Relaxed structures from a DFT study of the recoil ejection of N from the surface of bare HfN(100)

They can include metastable forms, forms that only their symmetry keeps from distorting, and reference structures, such as a clean host or a free molecule. Many lattices were held, and may come from another functional. Learned potentials proposed many of the starting structures, and made any amorphous part.

A slab (32 Hf and 32 N atoms), relaxed in r2SCAN with the first 32 atoms held:
64
Lattice="9.0296 0 0 0 9.0296 0 0 0 20.8" pbc="T T F"
N 0 0 2
Hf 2.257 0 2
N 4.515 0 2
Hf 6.772 0 2
Hf 0 2.257 2
N 2.257 2.257 2
Hf 4.515 2.257 2
N 6.772 2.257 2
N 0 4.515 2
Hf 2.257 4.515 2
N 4.515 4.515 2
Hf 6.772 4.515 2
Hf 0 6.772 2
N 2.257 6.772 2
Hf 4.515 6.772 2
N 6.772 6.772 2
Hf 0 0 4.257
N 2.257 0 4.257
Hf 4.515 0 4.257
N 6.772 0 4.257
N 0 2.257 4.257
Hf 2.257 2.257 4.257
N 4.515 2.257 4.257
Hf 6.772 2.257 4.257
Hf 0 4.515 4.257
N 2.257 4.515 4.257
Hf 4.515 4.515 4.257
N 6.772 4.515 4.257
N 0 6.772 4.257
Hf 2.257 6.772 4.257
N 4.515 6.772 4.257
Hf 6.772 6.772 4.257
N 0 0 6.538
Hf 2.257 0 6.525
N 4.515 0 6.538
Hf 6.772 0 6.525
Hf 0 2.257 6.525
N 2.257 2.257 6.538
Hf 4.515 2.257 6.525
N 6.772 2.257 6.538
N 0 4.515 6.538
Hf 2.257 4.515 6.525
N 4.515 4.515 6.538
Hf 6.772 4.515 6.525
Hf 0 6.772 6.525
N 2.257 6.772 6.538
Hf 4.515 6.772 6.525
N 6.772 6.772 6.538
Hf 0 0 8.698
Hf 4.515 0 8.698
Hf 2.257 2.257 8.698
Hf 6.772 2.257 8.698
Hf 0 4.515 8.698
Hf 4.515 4.515 8.698
Hf 2.257 6.772 8.698
Hf 6.772 6.772 8.698
N 2.257 0 8.835
N 6.772 0 8.835
N 0 2.257 8.835
N 4.515 2.257 8.835
N 2.257 4.515 8.835
N 6.772 4.515 8.835
N 0 6.772 8.835
N 4.515 6.772 8.835
